Relaxed structures: P63/mmc InSe(0001) on Pnma YCuS2(001)

4 cells of InSe(0001) on 1 of YCuS2(001), with [11-20] along [010]; the film is strained by −2.4% and −3.9% in the plane and +2.0% along its normal. The learned potential PET-MAD placed the film on the substrate, for up to three pairs of terminations. DFT then relaxed up to 6 Å on each side of the interface, with the rest of the substrate held and the rest of the film rigid, and the same atoms of each slab alone.

The interface (12 Cu, 24 In, 24 S, 24 Se and 12 Y atoms), relaxed in r2SCAN+rVV10:
96
Lattice="3.9301 0 0 0 13.3977 0 0 0 60.48" pbc="T T F"
Cu 2.939 6.168 7.855
S 2.943 3.986 8.152
S 0.977 7.311 8.244
Y 0.978 4.747 9.665
Y 2.943 8.264 9.927
Cu 0.983 0.521 10.993
S 0.977 9.412 11.288
S 0.981 2.71 11.436
S 2.945 6.092 11.385
S 2.948 12.848 11.368
Cu 0.977 7.266 12.179
Y 0.982 11.582 12.912
Y 2.946 1.8 13
Cu 2.948 6.092 13.724
S 2.948 10.664 14.444
S 0.983 0.514 14.497
S 0.983 7.213 14.523
S 2.948 3.965 14.576
Cu 2.948 12.78 15.301
Y 2.948 8.492 16.039
Y 0.983 4.905 16.095
Cu 0.983 0.618 16.833
S 2.948 6.185 17.612
S 0.983 9.433 17.558
S 2.948 12.884 17.637
S 0.983 2.734 17.69
Cu 0.983 7.317 18.416
Y 2.948 1.793 19.21
Y 0.983 11.604 19.154
Cu 2.948 6.081 19.948
S 0.983 0.514 20.726
S 2.948 10.664 20.673
S 2.948 3.965 20.805
S 0.983 7.213 20.752
Cu 2.95 12.792 21.511
Y 0.983 4.894 22.332
Y 2.949 8.499 22.262
Cu 0.996 0.584 23.057
S 0.984 9.417 23.804
S 2.961 12.79 23.837
S 2.949 6.158 23.903
S 0.997 2.713 23.977
Cu 0.984 7.218 24.252
Y 2.963 1.543 25.328
Y 1 11.484 25.554
S 1 0.556 26.958
S 2.965 10.649 27.04
Cu 2.965 12.836 27.587
Se 1.031 2.974 29.906
Se 2.997 6.313 29.918
Se 1.028 9.638 29.905
Se 2.991 13.014 30.032
In 2.996 1.921 31.281
In 1.032 5.226 31.258
In 2.994 8.567 31.258
In 1.027 11.826 31.296
In 1.031 5.214 34.045
In 2.996 8.56 34.042
In 2.996 1.865 34.058
In 1.031 11.902 34.065
Se 1.031 2.961 35.388
Se 2.996 6.311 35.388
Se 1.031 9.66 35.388
Se 2.996 13.009 35.388
Se 3 1.861 38.556
Se 1.035 5.211 38.556
Se 3 8.56 38.556
Se 1.035 11.91 38.556
In 1.034 2.964 39.894
In 2.999 6.313 39.894
In 1.034 9.662 39.894
In 2.999 13.012 39.894
In 1.031 2.957 42.679
In 2.996 6.307 42.679
In 1.031 9.656 42.679
In 2.996 13.006 42.679
Se 2.997 1.856 44.015
Se 1.032 5.205 44.015
Se 2.997 8.555 44.015
Se 1.032 11.904 44.015
Se 1.034 2.957 47.187
Se 2.999 6.306 47.187
Se 1.034 9.655 47.187
Se 2.999 13.005 47.187
In 2.999 1.854 48.524
In 1.034 5.204 48.524
In 2.999 8.553 48.524
In 1.034 11.903 48.524
In 3.01 1.858 51.304
In 1.044 5.207 51.304
In 3.01 8.557 51.304
In 1.044 11.906 51.304
Se 1.044 2.961 52.641
Se 3.009 6.31 52.641
Se 1.044 9.66 52.641
Se 3.009 13.009 52.641

The strained slab of P63/mmc InSe(0001) alone (24 In and 24 Se atoms), relaxed in r2SCAN+rVV10:
48
Lattice="3.9301 0 0 0 13.3977 0 0 0 35.84" pbc="T T F"
Se 1.039 2.964 6.567
Se 3.004 6.314 6.569
Se 1.04 9.663 6.568
Se 3.003 13.012 6.568
In 3.004 1.863 7.905
In 1.039 5.211 7.905
In 3.005 8.562 7.904
In 1.037 11.911 7.904
In 3 1.859 10.687
In 1.036 5.208 10.686
In 3.001 8.559 10.686
In 1.036 11.908 10.686
Se 1.036 2.961 12.02
Se 3.001 6.311 12.02
Se 1.036 9.66 12.02
Se 3.001 13.009 12.02
Se 3.005 1.861 15.189
Se 1.039 5.211 15.189
Se 3.005 8.56 15.189
Se 1.039 11.91 15.189
In 1.039 2.964 16.527
In 3.004 6.313 16.527
In 1.039 9.663 16.527
In 3.004 13.012 16.527
In 1.036 2.957 19.311
In 3.001 6.307 19.311
In 1.036 9.656 19.311
In 3.001 13.006 19.311
Se 3.001 1.856 20.648
Se 1.036 5.205 20.648
Se 3.001 8.555 20.648
Se 1.036 11.904 20.648
Se 1.039 2.957 23.82
Se 3.004 6.306 23.82
Se 1.039 9.656 23.82
Se 3.004 13.005 23.82
In 3.003 1.854 25.156
In 1.038 5.204 25.156
In 3.003 8.553 25.156
In 1.038 11.903 25.156
In 3.014 1.858 27.937
In 1.049 5.208 27.937
In 3.014 8.557 27.937
In 1.049 11.906 27.937
Se 1.049 2.961 29.273
Se 3.014 6.31 29.273
Se 1.049 9.66 29.273
Se 3.014 13.009 29.273
